Relaxed structures from a DFT study of an extra N atom in amorphous Ti42Si8N50

They can include metastable forms, forms that only their symmetry keeps from distorting, and reference structures, such as a clean host or a free molecule. Many lattices were held, and may come from another functional. Learned potentials proposed many of the starting structures, and made any amorphous part.

A cell of the glass with one added N atom (61 N, 10 Si and 50 Ti atoms), relaxed in r2SCAN:
121
Lattice="10.8807 0.1885 0.086 0.1852 11.195 0.2842 0.0834 0.2838 10.9166" pbc="T T T"
N 1.119 0.764 0.247
N 8.488 1.099 0.204
Ti 6.953 4.425 0.26
N 9.127 7.14 0.343
Si 5.848 9.247 0.327
Ti 0.75 9.786 0.539
Ti 1.201 2.719 0.627
N 6.221 10.883 0.803
Ti 3.067 8.396 1.017
Ti 9.263 2.708 1.239
N 5.729 3.003 1.157
N 0.537 5.312 1.213
N 3.265 6.358 1.226
Si 4.971 6.578 1.309
N 8.365 4.479 1.626
N 5.329 8.237 1.617
N 3.87 0.356 1.811
N 2.998 3.383 1.837
N 10.046 9.982 1.877
Ti 8.475 11.099 2.011
Ti 9.142 8.118 2.057
N 0.092 3.014 2.282
N 2 9.386 2.309
Ti 6.935 2.885 2.62
N 7.526 9.389 2.71
N 8.58 1.669 2.799
Ti 4.051 2.009 2.812
Si 0.319 4.674 2.804
Ti 3.224 4.99 2.82
N 5.228 5.915 2.808
Ti 5.893 10.824 2.897
Si 8.283 5.2 3.174
N 7.966 6.861 3.238
Ti 0.303 9.489 3.32
N 10.596 7.743 3.384
Ti 6.277 7.938 3.424
Ti 3.187 10.472 3.432
N 0.349 0.365 3.698
N 5.761 1.46 3.677
Ti 10.188 2.216 3.872
N 1.587 5.248 3.894
N 7.053 4.353 4.072
N 9.779 4.961 4.076
N 4.851 9.614 4.2
N 3.063 1.014 4.293
Si 5.576 5.297 4.323
Si 8.27 9.721 4.328
Ti 7.623 0.995 4.464
N 4.287 4.109 4.495
Si 1.469 1.045 4.818
Ti 9.305 7.043 4.815
Ti 1.188 7.263 4.794
N 0.995 2.698 5.106
N 5.681 6.751 5.248
N 0.462 9.105 5.291
Ti 4.68 0.221 5.372
Ti 5.643 2.778 5.476
N 9.125 1.874 5.629
Ti 2.837 3.384 5.698
Ti 0.407 4.648 5.722
Ti 10.249 10.98 5.664
Ti 4.511 8.546 5.839
Ti 8.433 4.161 5.882
N 2.754 7.579 5.947
N 6.474 0.995 6.138
N 8.194 6.237 6.324
N 10.93 6.745 6.346
N 1.059 0.287 6.354
Ti 2.011 9.435 6.504
N 6.662 3.94 6.565
Ti 7.371 10.163 6.604
N 4.078 2.107 6.731
Si 6.658 6.958 6.678
Ti 10.693 2.284 6.795
N 6.234 8.636 6.947
Ti 10.289 8.593 7.027
N 2.151 4.527 7.146
N 3.829 9.955 7.249
Ti 2.828 0.579 7.408
Ti 8.201 1.1 7.38
N 10.097 4.131 7.377
N 9.323 10.409 7.376
Ti 1.827 6.724 7.641
Ti 9.573 6.03 7.885
Ti 5.596 1.383 8.007
N 1.028 8.667 8.086
N 6.213 6.424 8.235
N 9.919 1.527 8.413
Ti 3.451 3.26 8.434
Ti 6.567 4.347 8.399
Ti 0.254 10.691 8.397
N 9.027 7.94 8.51
Ti 5.457 9.737 8.526
N 7.031 10.976 8.537
N 7.251 2.418 8.737
Ti 0.863 4.163 8.804
Ti 9.063 3.325 9.005
N 3.343 7.051 9.026
N 4.728 4.545 9.139
Ti 8.538 9.793 9.181
N 0.389 6.008 9.265
Si 4.848 6.259 9.258
Ti 2.702 9.098 9.258
N 8.27 5.185 9.51
Si 1.876 0.516 9.589
N 4.705 2.031 9.8
Ti 7.759 7.181 9.802
Ti 10.759 8.159 9.832
N 2.338 3.959 10.107
N 6.933 8.906 10.054
N 10.167 10.21 10.166
Ti 10.275 1.226 10.274
N 10.499 3.469 10.445
N 4.38 9.62 10.405
Ti 6.741 1.98 10.606
Ti 4.157 0.442 10.777
Ti 1.865 6.262 10.79
N 5.808 6.314 10.805
Ti 4.23 3.594 10.923
Ti 9.936 5.559 10.924
N 1.534 8.285 10.865

A cell of the glass after its guest was taken out (60 N, 10 Si and 50 Ti atoms), relaxed in r2SCAN:
120
Lattice="10.8807 0.1885 0.086 0.1852 11.195 0.2842 0.0834 0.2838 10.9166" pbc="T T T"
N 1.147 0.743 0.234
N 8.492 1.121 0.218
Ti 6.983 4.44 0.264
N 9.105 7.147 0.305
Si 5.819 9.26 0.314
Ti 0.755 9.771 0.535
Ti 1.213 2.687 0.631
N 6.157 10.907 0.766
Ti 3.066 8.379 1.023
N 5.754 3.017 1.148
Ti 9.264 2.741 1.234
N 0.52 5.356 1.246
N 3.277 6.348 1.239
Si 4.985 6.58 1.302
N 8.374 4.524 1.644
N 5.323 8.24 1.607
N 3.84 0.341 1.826
N 3.013 3.38 1.842
Ti 8.942 8.236 1.949
N 10.066 9.961 1.874
Ti 8.531 11.155 2.043
N 0.109 3.01 2.289
N 1.979 9.305 2.357
Ti 6.935 2.94 2.647
N 7.494 9.47 2.641
N 8.558 1.729 2.815
Ti 4.027 1.984 2.828
Si 0.336 4.67 2.82
Ti 3.265 4.982 2.816
N 5.278 5.917 2.795
Ti 5.887 10.838 2.866
Si 8.354 5.285 3.187
N 8.087 6.958 3.248
Ti 0.307 9.594 3.34
Ti 6.265 7.976 3.441
Ti 3.2 10.42 3.462
N 0.316 0.335 3.687
N 5.759 1.469 3.677
Ti 10.182 2.205 3.877
N 1.621 5.255 3.892
N 7.118 4.43 4.078
N 9.842 5.021 4.077
N 4.886 9.601 4.198
N 3.057 1.006 4.309
Si 5.613 5.314 4.322
Si 8.302 9.7 4.274
Ti 7.626 0.98 4.455
N 4.325 4.117 4.502
Si 1.455 0.998 4.806
Ti 1.312 7.125 4.86
Ti 9.369 7.338 4.859
N 0.984 2.66 5.095
N 5.7 6.772 5.238
N 0.272 8.87 5.19
Ti 4.711 0.227 5.359
Ti 5.649 2.786 5.503
N 9.129 1.816 5.632
Ti 2.853 3.33 5.665
Ti 10.214 10.912 5.663
Ti 0.447 4.588 5.795
Ti 4.519 8.544 5.845
Ti 8.45 4.3 5.865
N 2.766 7.56 5.963
N 6.483 0.993 6.135
N 1.02 0.236 6.325
N 8.235 6.301 6.3
N 10.961 6.699 6.386
Ti 1.966 9.401 6.428
N 6.697 3.97 6.546
Ti 7.375 10.145 6.578
N 4.084 2.088 6.733
Si 6.679 6.975 6.669
Ti 10.671 2.261 6.785
N 6.213 8.636 6.956
Ti 10.265 8.591 7.089
N 2.139 4.457 7.151
N 3.763 9.91 7.261
Ti 2.806 0.556 7.371
Ti 8.188 1.083 7.386
N 10.078 4.11 7.395
N 9.31 10.396 7.394
Ti 1.791 6.709 7.725
Ti 9.592 6.021 7.891
Ti 5.584 1.367 8.012
N 1.038 8.674 8.086
N 6.219 6.417 8.217
N 9.903 1.513 8.419
Ti 3.447 3.259 8.417
Ti 6.563 4.334 8.385
Ti 0.241 10.675 8.395
N 9.017 7.936 8.522
Ti 5.434 9.734 8.508
N 7.01 10.959 8.53
N 7.243 2.41 8.737
Ti 0.85 4.139 8.817
Ti 9.05 3.311 9.031
N 3.341 7.04 9.031
N 4.723 4.54 9.116
Si 4.849 6.253 9.242
Ti 2.697 9.138 9.23
Ti 8.523 9.791 9.19
N 0.389 5.997 9.29
N 8.265 5.179 9.519
Si 1.861 0.51 9.55
N 4.696 2.03 9.797
Ti 7.738 7.178 9.786
Ti 10.746 8.15 9.848
N 2.344 3.938 10.114
N 6.924 8.906 10.068
N 10.159 10.207 10.175
Ti 10.278 1.214 10.279
N 4.355 9.623 10.4
N 10.505 3.468 10.458
Ti 6.724 1.979 10.619
Ti 4.108 0.45 10.788
Ti 1.871 6.267 10.798
N 5.804 6.303 10.792
Ti 4.237 3.599 10.919
Ti 9.958 5.588 10.936
N 1.543 8.279 10.854

A cell of the glass after its guest was taken out (60 N, 10 Si and 50 Ti atoms), relaxed in r2SCAN:
120
Lattice="10.8807 0.1885 0.086 0.1852 11.195 0.2842 0.0834 0.2838 10.9166" pbc="T T T"
N 1.124 0.733 0.22
N 8.511 1.161 0.176
Ti 6.85 4.478 0.292
Si 6.009 9.185 0.337
Ti 1.261 2.62 0.581
Ti 0.762 9.856 0.564
N 10.066 6.98 0.671
N 6.279 10.88 0.761
Ti 3.197 8.566 1.016
N 5.696 2.941 1.118
Ti 9.269 2.765 1.242
Si 4.834 6.594 1.277
N 3.092 6.549 1.512
Ti 0.963 6.878 1.528
N 8.364 4.534 1.601
N 5.297 8.235 1.619
N 3.87 0.316 1.72
N 2.976 3.381 1.715
N 10.043 10.036 1.886
Ti 9.152 8.168 1.994
Ti 8.461 11.139 1.972
N 0.107 3.055 2.225
N 1.985 9.369 2.286
Ti 6.907 2.915 2.604
N 5.333 5.696 2.578
Ti 4.05 2.004 2.713
N 7.49 9.444 2.665
N 8.545 1.715 2.789
Ti 3.21 4.957 2.775
Si 0.358 4.66 2.9
Ti 5.888 10.841 2.851
Si 8.375 5.24 3.185
N 8.079 6.919 3.208
N 10.836 7.544 3.204
Ti 6.346 7.954 3.349
Ti 0.284 9.487 3.333
Ti 3.173 10.485 3.392
N 0.279 0.336 3.682
N 5.749 1.46 3.664
Ti 10.173 2.238 3.859
N 7.128 4.381 4.064
N 9.806 4.869 4.129
N 1.682 5.05 4.099
N 4.83 9.646 4.142
N 3.035 1.03 4.222
Si 5.617 5.269 4.178
Si 8.266 9.715 4.264
N 4.347 4.084 4.415
Ti 7.633 0.978 4.45
Si 1.444 0.982 4.776
Ti 1.243 7.101 4.8
Ti 9.422 7.397 4.804
N 0.944 2.624 5.095
N 5.69 6.736 5.093
N 0.225 8.899 5.247
Ti 4.709 0.25 5.306
Ti 5.626 2.782 5.476
Ti 2.807 3.391 5.502
N 9.136 1.79 5.626
Ti 4.496 8.531 5.734
Ti 10.206 10.912 5.654
Ti 0.482 4.596 5.796
N 2.757 7.583 5.82
Ti 8.393 4.274 5.879
N 6.513 0.959 6.13
N 8.226 6.274 6.22
N 1.027 0.225 6.311
N 10.923 6.693 6.373
Ti 1.931 9.386 6.372
Si 6.655 6.925 6.543
N 6.66 3.963 6.553
Ti 7.387 10.09 6.6
N 4.063 2.033 6.65
Ti 10.66 2.227 6.77
N 6.184 8.58 6.856
N 3.764 9.953 7.046
N 2.115 4.411 7.131
Ti 10.254 8.552 7.123
Ti 2.838 0.509 7.344
Ti 8.211 1.016 7.397
N 10.053 4.077 7.372
N 9.333 10.355 7.41
Ti 1.835 6.73 7.669
Ti 9.564 5.998 7.877
Ti 5.616 1.295 7.958
N 6.187 6.386 8.127
N 1.071 8.65 8.062
Ti 3.44 3.273 8.282
Ti 5.315 9.744 8.334
N 9.927 1.481 8.403
Ti 6.555 4.296 8.424
Ti 0.281 10.626 8.39
N 9.01 7.866 8.603
N 7.004 10.799 8.569
N 7.253 2.342 8.678
N 3.449 7.201 8.714
Ti 0.846 4.132 8.809
Ti 9.031 3.283 9.038
N 4.663 4.54 9.065
Si 4.774 6.254 9.138
N 0.39 5.954 9.153
Ti 2.723 9.034 9.244
Ti 8.583 9.681 9.288
N 8.225 5.167 9.48
Si 1.94 0.434 9.585
Ti 7.482 7.044 9.584
N 4.754 1.978 9.712
Ti 10.961 8.087 9.841
N 2.343 3.481 9.909
N 10.232 10.151 10.184
Ti 10.285 1.219 10.253
N 4.612 9.557 10.266
N 10.501 3.512 10.461
Ti 6.752 1.995 10.576
N 7.46 8.726 10.623
Ti 4.283 0.378 10.693
N 5.595 6.378 10.704
Ti 4.203 3.508 10.827
Ti 9.76 5.484 10.814
N 1.667 8.392 10.85

A cell of the glass after its guest was taken out (60 N, 10 Si and 50 Ti atoms), relaxed in r2SCAN:
120
Lattice="10.8807 0.1885 0.086 0.1852 11.195 0.2842 0.0834 0.2838 10.9166" pbc="T T T"
N 0.973 0.783 0.136
N 8.439 1.542 0.143
Ti 6.872 4.629 0.313
Si 6.065 9.252 0.328
Ti 1.242 2.711 0.597
N 9.975 7.273 0.626
Ti 0.867 9.868 0.589
N 6.297 10.968 0.74
N 5.869 3.037 0.975
Ti 3.292 8.76 1.087
Ti 9.34 2.884 1.325
Si 4.867 6.698 1.318
N 0.631 5.183 1.448
Ti 1.115 7.085 1.476
N 8.389 4.6 1.606
N 3.161 6.619 1.561
N 5.344 8.35 1.651
N 9.962 10.411 1.696
N 3.063 3.334 1.752
Ti 8.941 8.389 1.77
N 3.867 11.087 1.942
Ti 8.298 11.335 1.942
N 0.149 2.835 2.351
N 1.783 9.102 2.366
Ti 3.869 1.713 2.614
N 5.401 5.758 2.589
Ti 6.797 2.978 2.7
N 7.449 9.567 2.659
N 8.434 1.859 2.84
Ti 3.265 4.95 2.782
Ti 5.735 10.701 2.84
Si 0.377 4.457 2.964
Si 8.41 5.324 3.179
N 8.198 7.026 3.15
Ti 10.957 9.768 3.344
Ti 6.376 8.023 3.425
Ti 3.048 10.221 3.473
N 5.615 1.414 3.552
N 0.224 0.301 3.729
Ti 10.093 2.148 3.942
N 1.668 5.033 4.05
N 7.166 4.488 4.075
N 9.837 4.881 4.112
N 2.952 0.854 4.159
Si 5.648 5.341 4.211
N 4.817 9.559 4.226
Si 8.299 9.787 4.217
Ti 7.552 1.015 4.476
N 4.361 4.193 4.46
Si 1.406 0.964 4.798
Ti 1.237 7.082 4.801
Ti 9.379 7.455 4.814
N 5.729 6.782 5.144
N 0.183 8.821 5.146
N 0.94 2.6 5.165
Ti 5.574 2.799 5.472
Ti 2.787 3.508 5.546
Ti 4.827 11.402 5.545
N 9.088 1.768 5.712
Ti 10.175 10.858 5.683
Ti 0.438 4.572 5.848
N 2.729 7.575 5.799
Ti 4.489 8.485 5.806
Ti 8.399 4.278 5.878
N 6.446 0.948 6.117
N 8.258 6.306 6.246
N 1.009 0.195 6.321
Ti 1.916 9.371 6.349
N 10.936 6.664 6.397
N 3.988 2.06 6.601
N 6.657 3.964 6.551
Si 6.702 6.968 6.59
Ti 7.417 10.088 6.591
Ti 10.643 2.205 6.862
N 6.188 8.61 6.905
N 2.151 4.493 7.144
Ti 10.263 8.535 7.12
N 3.734 9.941 7.067
Ti 2.841 0.522 7.362
N 9.328 10.345 7.43
Ti 8.204 1.016 7.464
N 10.054 4.046 7.454
Ti 1.837 6.684 7.699
Ti 5.585 1.343 7.915
Ti 9.534 5.96 7.929
N 1.11 8.666 8.04
N 6.268 6.419 8.183
Ti 3.496 3.303 8.313
Ti 5.321 9.801 8.332
Ti 6.587 4.295 8.403
Ti 0.279 10.626 8.373
N 9.952 1.454 8.571
N 9.032 7.864 8.597
N 7.004 10.816 8.575
N 7.217 2.368 8.684
N 3.491 7.214 8.693
Ti 0.838 4.125 8.834
N 4.725 4.587 9.129
N 0.419 5.976 9.199
Si 4.831 6.307 9.172
Ti 2.773 9.056 9.23
Ti 9.019 3.173 9.272
Ti 8.6 9.671 9.27
Si 1.869 0.53 9.554
N 8.299 5.182 9.587
N 4.701 2.035 9.657
Ti 7.547 7.059 9.655
Ti 10.995 8.137 9.828
N 2.359 3.516 9.925
N 10.298 10.085 10.144
N 4.676 9.578 10.242
Ti 10.06 0.845 10.457
Ti 4.199 0.375 10.619
Ti 6.596 1.928 10.569
N 10.559 3.672 10.561
N 5.653 6.493 10.741
N 7.57 8.776 10.749
Ti 4.176 3.515 10.842
N 1.777 8.419 10.82
Ti 10.193 5.683 11.003

A cell of the glass after its guest was taken out (60 N, 10 Si and 50 Ti atoms), relaxed in r2SCAN:
120
Lattice="10.8807 0.1885 0.086 0.1852 11.195 0.2842 0.0834 0.2838 10.9166" pbc="T T T"
N 8.451 1.383 0.141
N 0.864 0.682 0.207
Ti 6.904 4.401 0.22
N 9.222 7.137 0.338
Si 5.877 9.254 0.32
Ti 1.323 2.602 0.584
Ti 0.843 9.671 0.551
N 6.297 10.88 0.827
Ti 3.1 8.393 0.99
N 5.799 2.913 1.09
N 3.271 6.298 1.134
Ti 9.413 2.749 1.277
Si 4.973 6.569 1.297
N 8.314 4.409 1.611
N 5.333 8.234 1.607
N 10.02 10.177 1.741
N 3.88 0.281 1.798
N 3.001 3.346 1.832
Ti 9.116 8.118 2.036
Ti 8.38 11.188 1.962
N 0.203 3.037 2.247
N 1.974 9.334 2.313
Ti 6.936 2.856 2.624
Si 0.208 4.775 2.609
N 7.555 9.376 2.713
N 8.616 1.714 2.802
Ti 4.018 1.926 2.808
Ti 3.194 4.973 2.798
N 5.17 5.924 2.811
Ti 5.926 10.8 2.925
Si 8.233 5.165 3.16
N 7.96 6.831 3.197
N 10.516 7.842 3.348
Ti 0.241 9.627 3.261
Ti 6.27 7.947 3.427
Ti 3.221 10.381 3.431
N 0.292 0.444 3.696
N 5.739 1.453 3.689
N 1.503 5.344 3.723
Ti 10.208 2.369 3.915
N 6.989 4.327 4.049
N 9.715 4.865 4.09
N 4.895 9.566 4.215
N 3.046 0.924 4.267
Si 5.532 5.295 4.317
Si 8.295 9.781 4.303
Ti 7.65 1.036 4.463
N 4.239 4.118 4.516
Ti 1.136 7.311 4.668
Si 1.463 1.052 4.795
Ti 9.346 6.886 4.8
N 1.032 2.709 5.128
N 0.443 9.153 5.234
N 5.682 6.735 5.253
Ti 4.697 0.228 5.367
Ti 5.648 2.789 5.443
Ti 0.423 4.669 5.589
N 9.162 1.892 5.678
Ti 10.28 11.027 5.673
Ti 2.847 3.385 5.779
Ti 4.521 8.515 5.838
Ti 8.471 4.098 5.887
N 2.747 7.589 5.868
N 6.52 1.017 6.128
N 1.067 0.288 6.336
N 8.208 6.224 6.303
N 10.93 6.744 6.286
Ti 2.011 9.446 6.446
N 6.698 3.91 6.557
Ti 7.351 10.173 6.569
N 4.089 2.068 6.718
Si 6.679 6.936 6.666
Ti 10.733 2.293 6.881
N 6.258 8.607 6.942
Ti 10.298 8.579 6.971
N 2.193 4.607 7.095
N 3.807 9.897 7.263
N 9.318 10.386 7.335
Ti 2.827 0.562 7.417
Ti 8.251 1.076 7.407
N 10.144 4.114 7.383
Ti 1.805 6.646 7.418
Ti 9.624 6.002 7.823
Ti 5.618 1.33 7.968
N 1.044 8.648 8.015
N 6.274 6.385 8.23
Ti 0.263 10.658 8.342
Ti 6.676 4.287 8.39
N 9.984 1.477 8.548
Ti 3.488 3.178 8.501
N 9.048 7.883 8.476
Ti 5.441 9.716 8.479
N 7.035 10.926 8.54
N 7.233 2.336 8.704
Ti 0.841 4.152 8.875
N 3.407 6.954 8.986
Ti 8.539 9.703 9.11
N 4.86 4.458 9.213
Ti 2.713 9.143 9.211
Ti 9.014 3.088 9.34
N 0.416 5.995 9.271
Si 4.929 6.176 9.257
N 8.322 5.099 9.54
Si 1.805 0.564 9.596
N 4.728 1.957 9.737
Ti 7.738 7.129 9.752
Ti 10.768 8.092 9.813
N 2.387 4.018 10.093
N 7.007 8.866 10.11
N 10.189 10.043 10.105
Ti 10.063 0.746 10.392
Ti 2.175 6.346 10.412
N 4.417 9.614 10.373
N 10.623 3.634 10.531
Ti 6.61 1.842 10.576
Ti 4.041 0.413 10.732
N 5.861 6.337 10.805
N 1.606 8.21 10.788
Ti 4.189 3.481 10.95
Ti 9.83 5.538 10.966

A cell of the glass after its guest was taken out (60 N, 10 Si and 50 Ti atoms), relaxed in r2SCAN:
120
Lattice="10.8807 0.1885 0.086 0.1852 11.195 0.2842 0.0834 0.2838 10.9166" pbc="T T T"
N 0.961 0.738 0.111
N 8.473 1.512 0.148
Ti 6.707 4.555 0.253
Si 6.005 9.11 0.347
Ti 1.218 2.602 0.572
Ti 0.937 9.8 0.567
N 10.082 6.999 0.684
N 6.235 10.83 0.722
N 5.851 2.863 0.955
Ti 3.238 8.496 1.012
Ti 9.361 2.907 1.31
Si 4.865 6.542 1.305
Ti 0.949 6.883 1.543
N 8.295 4.57 1.558
N 3.118 6.526 1.574
N 3.862 0.573 1.669
N 2.972 3.344 1.735
N 5.364 8.159 1.688
N 10.1 10.318 1.752
Ti 9.161 8.277 1.947
Ti 8.451 11.321 2.007
N 0.176 3.051 2.278
N 2.005 9.368 2.289
N 5.327 5.385 2.415
Ti 6.87 2.96 2.596
N 7.548 9.588 2.612
Ti 3.204 4.922 2.768
Ti 5.887 10.969 2.788
N 8.554 1.873 2.852
Ti 3.971 2.036 2.919
Si 0.382 4.673 2.914
N 8.094 6.986 3.137
Si 8.361 5.299 3.151
N 10.818 7.635 3.174
Ti 0.257 9.584 3.28
Ti 3.239 10.504 3.259
Ti 6.438 8.164 3.391
N 0.284 0.398 3.714
N 5.741 1.53 3.694
Ti 10.189 2.285 3.932
N 7.146 4.425 4.052
N 9.799 4.876 4.098
N 1.673 5.066 4.125
Si 5.614 5.262 4.097
N 4.901 9.704 4.088
Si 8.326 9.829 4.234
N 3.017 0.906 4.263
N 4.326 4.101 4.444
Ti 7.654 1.052 4.489
Si 1.445 1.006 4.826
Ti 1.215 7.122 4.766
Ti 9.394 7.454 4.784
N 5.673 6.755 4.976
N 0.985 2.638 5.193
N 0.247 8.944 5.216
Ti 4.727 0.22 5.296
Ti 5.6 2.785 5.498
Ti 2.805 3.509 5.633
N 9.154 1.809 5.701
Ti 4.489 8.541 5.654
Ti 10.244 10.925 5.687
Ti 8.414 4.248 5.845
Ti 0.408 4.6 5.764
N 2.746 7.598 5.773
N 6.532 0.94 6.138
N 8.194 6.277 6.157
N 1.027 0.203 6.328
N 10.893 6.701 6.327
Ti 1.928 9.362 6.382
N 6.688 3.929 6.535
Si 6.611 6.892 6.478
N 4.053 2.044 6.648
Ti 7.418 10.059 6.577
N 6.157 8.554 6.8
Ti 10.689 2.222 6.894
N 3.781 9.956 6.954
Ti 10.235 8.544 7.101
N 2.178 4.541 7.178
Ti 2.868 0.502 7.353
Ti 8.23 0.989 7.449
N 10.076 4.056 7.432
N 9.337 10.349 7.425
Ti 1.832 6.664 7.644
Ti 9.557 5.977 7.775
Ti 5.62 1.261 7.939
N 1.092 8.633 8.036
N 6.151 6.311 8.056
Ti 5.31 9.694 8.302
Ti 3.507 3.225 8.38
Ti 6.617 4.253 8.4
Ti 0.279 10.594 8.379
N 9.994 1.44 8.595
N 8.995 7.828 8.558
N 6.982 10.743 8.573
N 7.213 2.279 8.691
N 3.446 7.134 8.687
Ti 0.824 4.146 8.837
N 0.339 5.969 9.111
Si 4.786 6.207 9.136
Ti 2.754 8.988 9.246
Ti 8.98 3.084 9.327
N 4.786 4.47 9.27
Ti 8.562 9.607 9.27
Si 1.882 0.468 9.542
N 8.195 5.056 9.468
Ti 7.462 7.001 9.548
N 4.688 1.877 9.688
Ti 10.997 8.086 9.844
N 2.329 3.474 9.927
N 10.267 9.993 10.166
N 4.615 9.452 10.276
Ti 10.054 0.737 10.461
Ti 6.612 1.764 10.567
N 10.56 3.787 10.579
N 7.472 8.677 10.624
Ti 9.696 5.587 10.735
N 5.612 6.48 10.679
N 1.736 8.299 10.825
Ti 4.145 3.337 10.899
Ti 4.329 11.45 10.991

A cell of the glass with one added N atom (61 N, 10 Si and 50 Ti atoms), relaxed in r2SCAN:
121
Lattice="11.0318 0.0463 0.2321 0.0464 11.0283 -0.0141 0.2326 -0.0146 11.0968" pbc="T T T"
N 0.072 1.075 0.117
Ti 2.118 1.426 0.36
N 0.897 9.068 0.427
Ti 2.925 9.563 0.43
N 3.929 4.578 0.506
N 4.353 1.813 0.69
Ti 5.982 5.49 0.825
Ti 6.681 1.756 1.093
N 4.843 9.638 1.23
N 8.616 2.214 1.384
N 1.279 5.963 1.387
Si 8.486 6.07 1.444
N 9.419 7.636 1.447
Ti 10.678 2.642 1.678
N 1.722 2.89 1.709
Si 5.815 8.24 1.68
Ti 0.284 10.684 1.753
Ti 3.145 6.015 1.857
N 9.229 10.418 1.871
N 2.395 11.031 1.933
N 5.034 6.756 2.127
Ti 0.774 7.783 2.076
Ti 3.638 3.356 2.176
Ti 4.354 0.401 2.327
Si 8.766 8.884 2.473
N 5.712 3.932 2.658
N 6.354 0.9 2.821
N 7.013 8.772 2.842
Ti 8.692 0.978 3.04
Si 9.554 4.943 3.138
N 2.466 7.582 3.065
Ti 1.762 1.599 3.158
N 0.49 9.421 3.238
N 10.748 1.35 3.389
N 3.218 4.879 3.474
Ti 2.569 9.437 3.507
N 3.761 1.94 3.663
Ti 5.214 5.362 3.84
N 4.359 10.208 4.002
Ti 5.702 2.561 4.08
N 9.078 8.238 4.133
Si 8.225 3.438 4.272
Si 7.367 7.946 4.336
Ti 6.28 10.679 4.347
Ti 1.823 5.946 4.403
Si 10.224 6.838 4.387
Ti 0.555 10.878 4.559
N 8.201 0.163 4.698
N 6.596 6.468 4.675
N 0.921 4.228 4.94
Ti 2.971 3.362 4.984
N 1.707 1.568 5.308
Ti 3.556 0.541 5.364
N 5.028 3.986 5.489
N 2.017 9.736 5.483
Ti 10.929 2.653 5.637
N 5.7 1.035 5.65
N 6.906 9.009 5.651
N 8.904 3.313 5.907
Ti 8.828 9.903 5.984
Ti 7.664 1.536 6.127
Ti 7.014 4.591 6.207
N 10.379 0.117 6.254
N 2.26 6.35 6.293
Ti 2.979 8.199 6.296
Ti 6.108 7.244 6.434
Si 9.789 6.87 6.697
Ti 1.111 4.561 6.883
Ti 3.964 5.323 6.877
N 8.122 6.441 6.907
Ti 4.905 2.506 6.992
Ti 0.638 9.682 7.006
N 2.937 3.616 7.135
N 9.967 8.564 7.125
N 4.686 8.502 7.289
N 3.618 0.793 7.406
Ti 1.888 1.785 7.409
Ti 6.305 9.829 7.517
N 6.932 2.794 7.625
N 5.863 5.677 7.619
N 8.094 10.911 7.607
N 11.037 2.781 7.668
N 10.812 5.933 7.753
Ti 9.037 3.301 7.901
N 2.011 8.606 7.997
Ti 9.945 0.698 8.117
N 0.901 0.187 8.174
Ti 1.638 6.723 8.358
Ti 3.65 9.722 8.582
N 3.413 6 8.774
Ti 7.646 6.555 8.819
Ti 8.834 9.064 8.75
N 6.869 8.56 8.92
N 5.498 10.928 8.944
Ti 7.225 1.12 8.993
Ti 6.456 4.246 8.973
Ti 4.947 7.155 9.066
N 4.778 3.099 9.232
N 8.431 4.703 9.208
Ti 3.974 1.269 9.3
Ti 2.963 4.164 9.328
N 2.194 2.312 9.519
N 9.175 2.006 9.592
Ti 0.248 2.546 9.594
Ti 10.145 5.642 9.572
N 9.224 7.365 9.628
N 10.024 10.023 9.881
Ti 0.87 10.539 10.017
N 6.146 6.073 10.143
N 0.656 6.644 10.086
N 4.191 8.604 10.091
N 2.907 10.872 10.189
Ti 6.025 9.764 10.472
N 7.232 0.322 10.913
Si 5.017 3.231 10.941
Ti 8.745 3.534 10.916
Ti 10.517 8.181 10.862
N 6.715 3.484 11.041
Si 1.198 5.185 10.972
Ti 9.307 0.562 11.135
N 10.788 4.128 11.073
